Relaxed structures: amorphous Mg0.7Be0.3O1 on GaN

The learned potential PET-MAD made the insulator by melting and quenching. DFT then relaxed each cell, the stacks only partly.

A periodic stack with two interfaces, and hydrogen caps where the channel is cut (Be22Ga120H18Mg51N120O82), relaxed in r2SCAN:
413
Lattice="9.5674 5.5237 0 -9.5674 5.5237 0 0 0 46.1222" pbc="T T T"
Ga -1.635 2.785 0.048
Ga -1.622 8.224 0.03
Ga 4.778 8.268 0.003
Ga 0.017 11.007 0.105
Ga 6.362 5.521 0.374
N -6.334 7.355 0.525
N 0 1.855 0.596
N 1.563 4.585 0.624
N 4.729 4.635 0.644
N -3.247 7.357 0.628
N -3.185 1.839 0.713
N -7.935 4.621 0.672
N -4.778 4.569 0.652
N -1.629 4.61 0.653
N -0.018 7.347 0.665
N 3.169 7.41 0.662
N -1.613 10.09 0.678
Ga -6.369 7.356 2.534
Ga 0.005 1.851 2.577
Ga -7.951 4.601 2.595
Ga -4.785 4.603 2.578
Ga -1.6 4.614 2.593
Ga 1.584 4.6 2.575
Ga 4.753 4.593 2.623
Ga -3.203 7.358 2.575
Ga 0.004 7.36 2.595
Ga 3.184 7.376 2.591
Ga -1.581 10.11 2.648
Ga -3.191 1.864 2.658
N 0 0 3.237
N -4.784 2.762 3.237
N -1.595 2.762 3.237
N 1.595 2.762 3.237
N 4.784 2.762 3.237
N -6.378 5.524 3.237
N -3.189 5.524 3.237
N 0 5.524 3.237
N 3.189 5.524 3.237
N 6.378 5.524 3.237
N -1.595 8.286 3.237
N 1.595 8.286 3.237
Ga 0 0 5.194
Ga -4.784 2.762 5.194
Ga -1.595 2.762 5.194
Ga 1.595 2.762 5.194
Ga 4.784 2.762 5.194
Ga -6.378 5.524 5.194
Ga -3.189 5.524 5.194
Ga 0 5.524 5.194
Ga 3.189 5.524 5.194
Ga 6.378 5.524 5.194
Ga -1.595 8.286 5.194
Ga 1.595 8.286 5.194
N -3.189 1.841 5.835
N 0 1.841 5.835
N 3.189 1.841 5.835
N -7.973 4.603 5.835
N -4.784 4.603 5.835
N -1.595 4.603 5.835
N 1.595 4.603 5.835
N 4.784 4.603 5.835
N 7.973 4.603 5.835
N -3.189 7.365 5.835
N 0 7.365 5.835
N 3.189 7.365 5.835
Ga -3.189 1.841 7.792
Ga 0 1.841 7.792
Ga 3.189 1.841 7.792
Ga -7.973 4.603 7.792
Ga -4.784 4.603 7.792
Ga -1.595 4.603 7.792
Ga 1.595 4.603 7.792
Ga 4.784 4.603 7.792
Ga 7.973 4.603 7.792
Ga -3.189 7.365 7.792
Ga 0 7.365 7.792
Ga 3.189 7.365 7.792
N 0 0 8.432
N -4.784 2.762 8.432
N -1.595 2.762 8.432
N 1.595 2.762 8.432
N 4.784 2.762 8.432
N -6.378 5.524 8.432
N -3.189 5.524 8.432
N 0 5.524 8.432
N 3.189 5.524 8.432
N 6.378 5.524 8.432
N -1.595 8.286 8.432
N 1.595 8.286 8.432
Ga 0 0 10.389
Ga -4.784 2.762 10.389
Ga -1.595 2.762 10.389
Ga 1.595 2.762 10.389
Ga 4.784 2.762 10.389
Ga -6.378 5.524 10.389
Ga -3.189 5.524 10.389
Ga 0 5.524 10.389
Ga 3.189 5.524 10.389
Ga 6.378 5.524 10.389
Ga -1.595 8.286 10.389
Ga 1.595 8.286 10.389
N -3.189 1.841 11.029
N 0 1.841 11.029
N 3.189 1.841 11.029
N -7.973 4.603 11.029
N -4.784 4.603 11.029
N -1.595 4.603 11.029
N 1.595 4.603 11.029
N 4.784 4.603 11.029
N 7.973 4.603 11.029
N -3.189 7.365 11.029
N 0 7.365 11.029
N 3.189 7.365 11.029
H -3.189 1.841 12.049
H 0 1.841 12.049
H 3.189 1.841 12.049
H -7.973 4.603 12.049
H -1.595 4.603 12.049
H 4.784 4.603 12.049
H -3.189 7.365 12.049
H 0 7.365 12.049
H 3.189 7.365 12.049
H -3.189 1.841 16.009
H 0 1.841 16.009
H 3.189 1.841 16.009
H -7.973 4.603 16.009
H -1.595 4.603 16.009
H 4.784 4.603 16.009
H -3.189 7.365 16.009
H 0 7.365 16.009
H 3.189 7.365 16.009
N -3.189 1.841 17.029
N 0 1.841 17.029
N 3.189 1.841 17.029
N -7.973 4.603 17.029
N -4.784 4.603 17.029
N -1.595 4.603 17.029
N 1.595 4.603 17.029
N 4.784 4.603 17.029
N 7.973 4.603 17.029
N -3.189 7.365 17.029
N 0 7.365 17.029
N 3.189 7.365 17.029
Ga 0 0 17.669
Ga -4.784 2.762 17.669
Ga -1.595 2.762 17.669
Ga 1.595 2.762 17.669
Ga 4.784 2.762 17.669
Ga -6.378 5.524 17.669
Ga -3.189 5.524 17.669
Ga 0 5.524 17.669
Ga 3.189 5.524 17.669
Ga 6.378 5.524 17.669
Ga -1.595 8.286 17.669
Ga 1.595 8.286 17.669
N 0 0 19.626
N -4.784 2.762 19.626
N -1.595 2.762 19.626
N 1.595 2.762 19.626
N 4.784 2.762 19.626
N -6.378 5.524 19.626
N -3.189 5.524 19.626
N 0 5.524 19.626
N 3.189 5.524 19.626
N 6.378 5.524 19.626
N -1.595 8.286 19.626
N 1.595 8.286 19.626
Ga -3.189 1.841 20.266
Ga 0 1.841 20.266
Ga 3.189 1.841 20.266
Ga -7.973 4.603 20.266
Ga -4.784 4.603 20.266
Ga -1.595 4.603 20.266
Ga 1.595 4.603 20.266
Ga 4.784 4.603 20.266
Ga 7.973 4.603 20.266
Ga -3.189 7.365 20.266
Ga 0 7.365 20.266
Ga 3.189 7.365 20.266
N -3.189 1.841 22.223
N 0 1.841 22.223
N 3.189 1.841 22.223
N -7.973 4.603 22.223
N -4.784 4.603 22.223
N -1.595 4.603 22.223
N 1.595 4.603 22.223
N 4.784 4.603 22.223
N 7.973 4.603 22.223
N -3.189 7.365 22.223
N 0 7.365 22.223
N 3.189 7.365 22.223
Ga 0 0 22.863
Ga -4.784 2.762 22.863
Ga -1.595 2.762 22.863
Ga 1.595 2.762 22.863
Ga 4.784 2.762 22.863
Ga -6.378 5.524 22.863
Ga -3.189 5.524 22.863
Ga 0 5.524 22.863
Ga 3.189 5.524 22.863
Ga 6.378 5.524 22.863
Ga -1.595 8.286 22.863
Ga 1.595 8.286 22.863
N 0 0 24.82
N -4.784 2.762 24.82
N -1.595 2.762 24.82
N 1.595 2.762 24.82
N 4.784 2.762 24.82
N -6.378 5.524 24.82
N -3.189 5.524 24.82
N 0 5.524 24.82
N 3.189 5.524 24.82
N 6.378 5.524 24.82
N -1.595 8.286 24.82
N 1.595 8.286 24.82
Ga -3.191 7.368 25.421
Ga -3.186 1.843 25.479
Ga 0.004 1.84 25.486
Ga 3.182 1.838 25.462
Ga -4.789 4.601 25.466
Ga -1.586 4.603 25.468
Ga 1.602 4.601 25.488
Ga 4.786 4.614 25.471
Ga 7.972 4.613 25.464
Ga 0.01 7.36 25.462
Ga 3.189 7.365 25.475
Ga 1.594 10.125 25.489
N -3.191 7.379 27.332
N 0.019 1.835 27.446
N -3.167 1.855 27.428
N -4.784 4.598 27.408
N -1.563 4.609 27.415
N 1.63 4.593 27.445
N 4.8 4.633 27.412
N 7.976 4.621 27.405
N 0.029 7.35 27.402
N -6.39 7.355 27.399
N 3.2 7.37 27.419
N 1.596 10.12 27.45
Ga -1.589 8.278 27.939
Ga 4.78 2.767 27.961
Ga -3.18 5.549 27.96
Ga -4.774 2.757 28.059
Ga -1.572 2.773 28.064
Ga 1.617 2.753 28.096
Ga -6.367 5.528 28.079
Ga 0.039 5.517 28.083
Ga 3.217 5.543 28.095
Ga 6.393 5.541 28.095
Ga 1.609 8.269 28.08
Ga -0.005 11.034 28.088
O 4.753 2.759 29.778
O -3.182 5.638 29.782
O -1.607 8.236 29.759
O -4.763 2.749 29.914
O -1.501 2.805 29.933
O -6.36 5.524 29.933
O 0.112 5.499 29.945
O 1.599 8.224 29.948
O 1.617 2.723 29.983
O 3.265 5.591 29.955
O 6.415 5.592 29.954
O -0.041 11.009 29.966
Mg -3.242 7.454 30.592
Mg 0.037 1.789 30.72
Mg -4.685 4.618 30.7
Mg -1.66 4.713 30.707
Mg -0.095 7.417 30.691
Mg -3.124 2.009 30.806
Mg 4.846 4.504 30.759
Mg 1.784 4.554 30.821
Mg -1.649 9.945 30.777
Mg 1.628 10.088 30.792
Mg -6.278 7.41 30.88
Mg 3.246 7.437 30.891
O -3.18 4.071 31.908
O -3.097 9.046 31.927
O 3.454 3.634 32.042
O -1.403 6.356 32.065
O -0.2 9.039 32.1
O -4.774 6.52 32.169
O 3.155 9.105 32.223
O -7.836 5.945 32.399
O 6.49 6.855 32.641
O -0.286 2.129 32.671
O 0.738 4.75 32.691
O 3.365 6.479 32.798
Mg -6.102 5.381 33.047
Mg -3.115 5.792 33.012
Mg 5.031 2.904 33.122
Be -0.334 5.821 33.108
Mg -1.633 8.129 33.099
Be 0.547 3.31 33.208
Be 3.204 7.943 33.403
Mg 1.035 9.704 33.41
Be 0.957 1.281 33.49
Mg -3.401 3.123 33.554
Mg 2.741 4.665 33.588
Mg -1.513 0.971 33.749
Mg 5.151 6.127 33.832
O 1.545 2.688 34.183
O -3.067 7.541 34.287
O 0.186 0.153 34.521
O -0.453 6.516 34.454
O 1.966 8.327 34.485
O -2.965 4.711 34.61
O 4.474 8.122 34.577
O 4.694 4.365 34.656
O -6.285 5.045 34.945
O 6.847 6.537 35.29
Be 3.162 8.972 35.328
Mg 1.209 6.767 35.367
O 2.38 5.124 35.613
Mg -2.024 6.134 35.629
Mg -4.493 5.052 35.744
Mg -3.759 8.521 35.848
Mg 1.776 3.282 36.027
Mg -7.993 5.438 35.998
Be 3.986 4.846 36.104
Mg 5.403 7.51 36.246
Mg 8.013 5.564 36.589
O -4.032 6.69 36.711
O 1.999 1.561 36.878
O 2.99 9.015 36.947
O 4.18 3.566 37.144
O -4.033 3.76 37.12
O 4.253 6.176 37.06
O -2.32 9.287 37.092
O 0.934 7.173 37.284
O -1.607 5.393 37.482
O 0.31 10.556 37.538
O 0.746 4.01 37.63
Mg -5.777 7.163 37.567
Mg 2.246 5.539 37.685
Be 1.977 8.195 37.751
O -1.683 1.679 37.961
Mg 0.416 1.857 38.007
Mg -2.357 3.562 37.999
Mg -0.563 8.767 38.004
Be -5.311 3.798 38.065
Be -0.274 5.059 38.171
Mg 5.737 3.772 38.438
Mg -3.389 5.962 38.434
Be 4.496 6.441 38.636
O -5.65 5.43 38.815
Mg -7.677 5.099 38.984
Be 7.181 6.392 39.09
O 5.8 5.617 39.185
O 4.577 8.092 39.158
O 1.976 8.573 39.225
O 3.083 6.13 39.408
O -3.867 7.603 39.636
O 1.283 1.71 39.688
O -2.924 4.455 39.708
O -0.203 5.084 39.785
Be 3.198 7.789 39.893
O -0.854 8.788 39.918
O 7.782 6.326 40.475
Be -1.713 4.766 40.581
Mg -5.22 6.451 40.616
Mg 0.499 3.266 40.657
Mg -4.255 3.433 40.874
O -8.09 4.965 40.94
Mg -2.322 7.964 40.88
Be -0.137 6.073 40.97
Mg 1.062 8.471 40.955
Be 1.416 1.017 41.1
Mg 2.674 5.431 41.109
Mg -0.539 10.486 41.095
Mg 6.008 5.732 41.215
Be -1.571 2.015 41.533
O 3.291 8.208 41.523
O -1.274 3.607 41.574
O -1.56 6.211 41.617
O 1.062 6.523 41.775
O 0.036 1.481 41.949
O 1.905 3.841 41.891
O -6.753 6.891 41.922
O -4.704 5.048 41.978
O -3.169 1.992 42.146
O 6.388 3.777 42.197
O 4.338 5.371 42.188
Mg -6.673 4.741 42.34
O -0.18 9.098 42.423
Be 2.239 2.548 42.679
Be 4.986 4.176 42.873
Mg -1.752 4.76 43.183
Mg 3.7 7.083 43.154
Mg -0.161 7.297 43.309
Mg 1.437 4.772 43.54
Be -4.633 5.246 43.522
Be -3.174 2.338 43.635
Be -2.946 8.649 43.617
Mg -0.095 1.708 43.804
Be 0.291 9.586 43.769
O 1.556 2.782 44.187
O 5.153 3.314 44.218
O -6.039 5.194 44.214
O -1.775 2.689 44.303
O -3.293 5.338 44.257
O -0.221 5.481 44.255
O -1.739 8.127 44.339
O 1.226 8.467 44.346
O 2.807 5.808 44.357
O 5.043 7.881 44.353
O -0.023 10.944 44.414
Ga 4.805 2.823 46.014
Ga -6.343 5.461 45.999
Ga 1.638 2.756 46.076
Ga -3.226 5.509 46.084
Ga -0.047 5.52 46.113
Ga 3.123 5.595 46.107
Ga 1.569 8.303 46.116

A periodic stack with two interfaces, and hydrogen caps where the channel is cut (Be22Ga120H18Mg51N120O82), relaxed in r2SCAN:
413
Lattice="9.5674 5.5237 0 -9.5674 5.5237 0 0 0 47.1803" pbc="T T T"
Ga 1.621 2.724 0.016
Ga 0.059 5.524 0.005
Ga 0.039 0.047 0.091
Ga 3.194 5.503 0.056
Ga -6.364 5.512 0.176
Ga -4.754 2.748 0.354
N -1.575 4.624 0.602
N 4.807 4.574 0.606
N 6.428 7.334 0.577
N -3.171 7.364 0.564
N 0.036 7.374 0.606
N 3.187 7.38 0.636
N -1.565 10.108 0.616
N 0.032 1.86 0.736
N -7.968 4.612 0.723
N -4.717 4.596 0.674
N 1.607 4.573 0.667
N -6.345 7.372 0.701
Ga -3.189 7.37 2.545
Ga 0.01 1.846 2.632
Ga 3.193 1.858 2.614
Ga -4.768 4.623 2.646
Ga -1.593 4.611 2.565
Ga 1.589 4.592 2.602
Ga 4.791 4.59 2.565
Ga 6.41 7.345 2.604
Ga 0 7.37 2.566
Ga 3.164 7.36 2.623
Ga -1.591 10.118 2.574
Ga 1.587 10.124 2.63
N 0 0 3.237
N -4.784 2.762 3.237
N -1.595 2.762 3.237
N 1.595 2.762 3.237
N 4.784 2.762 3.237
N -6.378 5.524 3.237
N -3.189 5.524 3.237
N 0 5.524 3.237
N 3.189 5.524 3.237
N 6.378 5.524 3.237
N -1.595 8.286 3.237
N 1.595 8.286 3.237
Ga 0 0 5.194
Ga -4.784 2.762 5.194
Ga -1.595 2.762 5.194
Ga 1.595 2.762 5.194
Ga 4.784 2.762 5.194
Ga -6.378 5.524 5.194
Ga -3.189 5.524 5.194
Ga 0 5.524 5.194
Ga 3.189 5.524 5.194
Ga 6.378 5.524 5.194
Ga -1.595 8.286 5.194
Ga 1.595 8.286 5.194
N -3.189 1.841 5.835
N 0 1.841 5.835
N 3.189 1.841 5.835
N -7.973 4.603 5.835
N -4.784 4.603 5.835
N -1.595 4.603 5.835
N 1.595 4.603 5.835
N 4.784 4.603 5.835
N 7.973 4.603 5.835
N -3.189 7.365 5.835
N 0 7.365 5.835
N 3.189 7.365 5.835
Ga -3.189 1.841 7.792
Ga 0 1.841 7.792
Ga 3.189 1.841 7.792
Ga -7.973 4.603 7.792
Ga -4.784 4.603 7.792
Ga -1.595 4.603 7.792
Ga 1.595 4.603 7.792
Ga 4.784 4.603 7.792
Ga 7.973 4.603 7.792
Ga -3.189 7.365 7.792
Ga 0 7.365 7.792
Ga 3.189 7.365 7.792
N 0 0 8.432
N -4.784 2.762 8.432
N -1.595 2.762 8.432
N 1.595 2.762 8.432
N 4.784 2.762 8.432
N -6.378 5.524 8.432
N -3.189 5.524 8.432
N 0 5.524 8.432
N 3.189 5.524 8.432
N 6.378 5.524 8.432
N -1.595 8.286 8.432
N 1.595 8.286 8.432
Ga 0 0 10.389
Ga -4.784 2.762 10.389
Ga -1.595 2.762 10.389
Ga 1.595 2.762 10.389
Ga 4.784 2.762 10.389
Ga -6.378 5.524 10.389
Ga -3.189 5.524 10.389
Ga 0 5.524 10.389
Ga 3.189 5.524 10.389
Ga 6.378 5.524 10.389
Ga -1.595 8.286 10.389
Ga 1.595 8.286 10.389
N -3.189 1.841 11.029
N 0 1.841 11.029
N 3.189 1.841 11.029
N -7.973 4.603 11.029
N -4.784 4.603 11.029
N -1.595 4.603 11.029
N 1.595 4.603 11.029
N 4.784 4.603 11.029
N 7.973 4.603 11.029
N -3.189 7.365 11.029
N 0 7.365 11.029
N 3.189 7.365 11.029
H -3.189 1.841 12.049
H 0 1.841 12.049
H 3.189 1.841 12.049
H -7.973 4.603 12.049
H -1.595 4.603 12.049
H 4.784 4.603 12.049
H -3.189 7.365 12.049
H 0 7.365 12.049
H 3.189 7.365 12.049
H -3.189 1.841 16.009
H 0 1.841 16.009
H 3.189 1.841 16.009
H -7.973 4.603 16.009
H -1.595 4.603 16.009
H 4.784 4.603 16.009
H -3.189 7.365 16.009
H 0 7.365 16.009
H 3.189 7.365 16.009
N -3.189 1.841 17.029
N 0 1.841 17.029
N 3.189 1.841 17.029
N -7.973 4.603 17.029
N -4.784 4.603 17.029
N -1.595 4.603 17.029
N 1.595 4.603 17.029
N 4.784 4.603 17.029
N 7.973 4.603 17.029
N -3.189 7.365 17.029
N 0 7.365 17.029
N 3.189 7.365 17.029
Ga 0 0 17.669
Ga -4.784 2.762 17.669
Ga -1.595 2.762 17.669
Ga 1.595 2.762 17.669
Ga 4.784 2.762 17.669
Ga -6.378 5.524 17.669
Ga -3.189 5.524 17.669
Ga 0 5.524 17.669
Ga 3.189 5.524 17.669
Ga 6.378 5.524 17.669
Ga -1.595 8.286 17.669
Ga 1.595 8.286 17.669
N 0 0 19.626
N -4.784 2.762 19.626
N -1.595 2.762 19.626
N 1.595 2.762 19.626
N 4.784 2.762 19.626
N -6.378 5.524 19.626
N -3.189 5.524 19.626
N 0 5.524 19.626
N 3.189 5.524 19.626
N 6.378 5.524 19.626
N -1.595 8.286 19.626
N 1.595 8.286 19.626
Ga -3.189 1.841 20.266
Ga 0 1.841 20.266
Ga 3.189 1.841 20.266
Ga -7.973 4.603 20.266
Ga -4.784 4.603 20.266
Ga -1.595 4.603 20.266
Ga 1.595 4.603 20.266
Ga 4.784 4.603 20.266
Ga 7.973 4.603 20.266
Ga -3.189 7.365 20.266
Ga 0 7.365 20.266
Ga 3.189 7.365 20.266
N -3.189 1.841 22.223
N 0 1.841 22.223
N 3.189 1.841 22.223
N -7.973 4.603 22.223
N -4.784 4.603 22.223
N -1.595 4.603 22.223
N 1.595 4.603 22.223
N 4.784 4.603 22.223
N 7.973 4.603 22.223
N -3.189 7.365 22.223
N 0 7.365 22.223
N 3.189 7.365 22.223
Ga 0 0 22.863
Ga -4.784 2.762 22.863
Ga -1.595 2.762 22.863
Ga 1.595 2.762 22.863
Ga 4.784 2.762 22.863
Ga -6.378 5.524 22.863
Ga -3.189 5.524 22.863
Ga 0 5.524 22.863
Ga 3.189 5.524 22.863
Ga 6.378 5.524 22.863
Ga -1.595 8.286 22.863
Ga 1.595 8.286 22.863
N 0 0 24.82
N -4.784 2.762 24.82
N -1.595 2.762 24.82
N 1.595 2.762 24.82
N 4.784 2.762 24.82
N -6.378 5.524 24.82
N -3.189 5.524 24.82
N 0 5.524 24.82
N 3.189 5.524 24.82
N 6.378 5.524 24.82
N -1.595 8.286 24.82
N 1.595 8.286 24.82
Ga 1.592 4.601 25.443
Ga -0.003 1.838 25.492
Ga 3.191 1.856 25.481
Ga -4.787 4.598 25.451
Ga -1.6 4.599 25.485
Ga 4.782 4.6 25.474
Ga -3.194 7.369 25.463
Ga -0.004 7.372 25.467
Ga 3.181 7.372 25.462
Ga 6.381 7.362 25.479
Ga -1.59 10.127 25.482
Ga 1.582 10.13 25.453
N 3.174 1.886 27.437
N -4.829 4.576 27.383
N -1.628 4.601 27.449
N 1.566 4.607 27.366
N 4.755 4.61 27.421
N 6.372 7.344 27.429
N -3.221 7.369 27.386
N -0.03 7.382 27.411
N 3.139 7.388 27.399
N -1.597 10.123 27.434
N 1.541 10.15 27.378
N -0.023 1.835 27.453
Ga -6.422 5.536 27.957
Ga -3.267 5.531 28.023
Ga -0.007 5.536 27.994
Ga 3.145 5.543 27.995
Ga 4.763 8.252 28.033
Ga -1.617 2.752 28.12
Ga 1.555 2.802 28.073
Ga 4.793 2.774 28.114
Ga 6.364 5.493 28.059
Ga 9.545 5.52 28.112
Ga -1.63 8.277 28.075
Ga 1.546 8.319 28.057
O -6.521 5.542 29.785
O 2.998 5.57 29.831
O 1.465 2.904 29.93
O 6.383 5.276 29.914
O -3.414 5.544 29.853
O 0.105 5.594 29.85
O 4.746 8.14 29.88
O -1.822 8.215 29.906
O 1.504 8.591 29.886
O -1.647 2.673 29.975
O -4.625 8.343 29.982
O 0.015 11.015 30.055
Be 1.565 5.658 30.475
Be -3.078 9.111 30.48
Mg -6.309 3.718 30.557
Mg -1.697 6.329 30.594
Mg 1.653 1.112 30.695
Be 0.591 9.597 30.667
Mg 4.792 6.279 30.815
Mg -5.01 6.359 30.822
Mg 3.204 3.547 30.917
Mg -3.301 3.728 30.896
Mg 7.738 6.419 30.884
Mg -0.217 3.786 30.997
O -1.802 4.835 31.805
O 1.597 5.16 31.91
O -6.493 7.25 31.934
O -5.225 4.458 32.012
O 4.266 4.812 32.089
O 6.166 7.253 32.119
O -2.844 9.224 32.056
O 0.77 9.589 32.19
Be 5.401 4.027 32.748
Be 2.969 5.442 32.803
O -0.145 2.992 32.914
Mg -1.11 9.409 33.045
Mg -6.52 5.62 33.244
O 3.164 7.032 33.223
Mg -4.983 2.988 33.352
O 8.116 5.846 33.44
Be 6.666 6.511 33.354
Mg -1.74 4.039 33.509
Mg 1.602 8.306 33.499
Mg 0.821 4.549 33.589
Mg 0.064 1.509 34.122
Be -3.951 7.479 34.103
O 5.169 3.419 34.157
O 2.602 4.623 34.21
O -0.261 7.946 34.208
O -5.154 6.552 34.299
O -2.652 6.753 34.301
Mg 3.16 2.714 34.351
O -3.373 3.595 34.428
Be -1.149 6.667 34.392
O 1.849 1.123 34.534
O -6.572 3.918 34.508
O -0.596 5.226 34.779
O 6.055 6.3 34.794
Mg -3.837 5.335 35.002
Be 7.737 5.821 35.098
Mg 3.195 6.246 35.087
Mg 5.686 4.537 35.627
O -1.147 1.581 35.775
O -1.855 9.947 35.788
Mg -2.981 2.416 35.891
Mg -6.387 6.122 35.943
Be 2.559 8.973 35.923
O 2.017 7.525 36.111
Mg -0.453 8.478 36.141
O 3.199 2.599 36.504
O 3.947 5.375 36.714
Mg -0.722 5.23 36.775
O -4.46 5.737 36.763
O -6.944 4.496 37.079
O -1.499 7.017 37.053
Be 3.924 3.854 37.247
Mg -3.418 7.216 37.321
O -4.083 2.711 37.434
O 5.634 3.631 37.529
Mg -0.685 1.874 37.674
Mg 2.262 6.381 37.697
Mg -5.136 4.281 37.791
Mg 7.563 4.483 37.756
Be 2.488 2.416 37.863
O -1.385 3.718 37.907
O -0.218 9.218 38.028
Mg 5.07 6.46 38.055
O 1.262 1.524 38.287
O 0.578 5.553 38.417
O 7.158 6.243 38.449
Mg -8.27 4.865 38.452
O 3.341 3.527 38.724
Mg -0.665 7.321 38.843
Mg -3.014 3.195 39.088
Be 5.071 3.266 39.097
O 3.492 6.93 39.068
Be -0.724 4.51 39.172
O -3.778 7.318 39.349
O -4.408 4.667 39.587
Be -3.391 5.827 39.594
O -1.844 5.568 39.81
Mg 1.717 4.213 39.86
O -0.068 3.526 40.214
Mg 1.215 1.473 40.328
O 5.667 4.211 40.319
O -7.768 5.01 40.372
Mg 7.026 5.948 40.413
Be 2.927 7.037 40.458
O -0.913 8.058 40.681
O -3.041 2.276 40.86
Mg -5.912 4.547 40.925
Mg -2.868 8.129 40.928
O 2.319 5.702 41.003
O -0.688 0.787 41.057
O 2.519 2.861 41.142
Mg 3.938 4.528 41.364
O 3.052 8.246 41.4
Mg 0.76 8.948 41.464
Mg -1.221 2.79 41.621
Mg -1.021 6.227 41.613
Mg 4.948 7.814 42.023
Be -0.158 0.483 42.436
Be -3.127 5.136 42.438
Be 1.615 5.783 42.372
O -3.012 6.788 42.511
O -4.482 4.37 42.557
O -1.71 4.532 42.609
O 4.829 5.877 42.577
O 0.556 6.874 42.663
Mg 1.91 2.65 42.941
O 0.058 10.107 43.075
O 0.067 1.83 43.231
O 1.866 4.599 43.34
O -6.661 6.518 43.475
Mg -5.088 5.393 44.057
Mg 4.691 5.28 44.349
Mg -7.999 4.981 44.447
Mg -3.145 7.374 44.433
Mg -1.362 4.522 44.505
Mg 0.239 7.471 44.454
Mg -1.351 10.201 44.575
Be 0.075 1.873 44.836
Be 1.735 5.068 44.757
Be -6.489 7.104 44.939
O -3.125 5.493 45.204
O -4.966 7.91 45.231
O -1.524 8.259 45.199
O 6.421 5.24 45.263
O 0.272 5.566 45.314
O 1.487 8.656 45.319
O 1.698 2.417 45.368
O -1.098 2.83 45.402
O 3.08 5.475 45.431
O -0.001 0.304 45.452
O -6.343 5.518 45.567
Ga -3.163 5.521 47.078
Ga 6.407 5.46 47.086
Ga -4.802 8.248 47.077
Ga -1.557 8.274 47.113
Ga 1.61 8.363 47.102
Ga -1.504 2.762 47.168
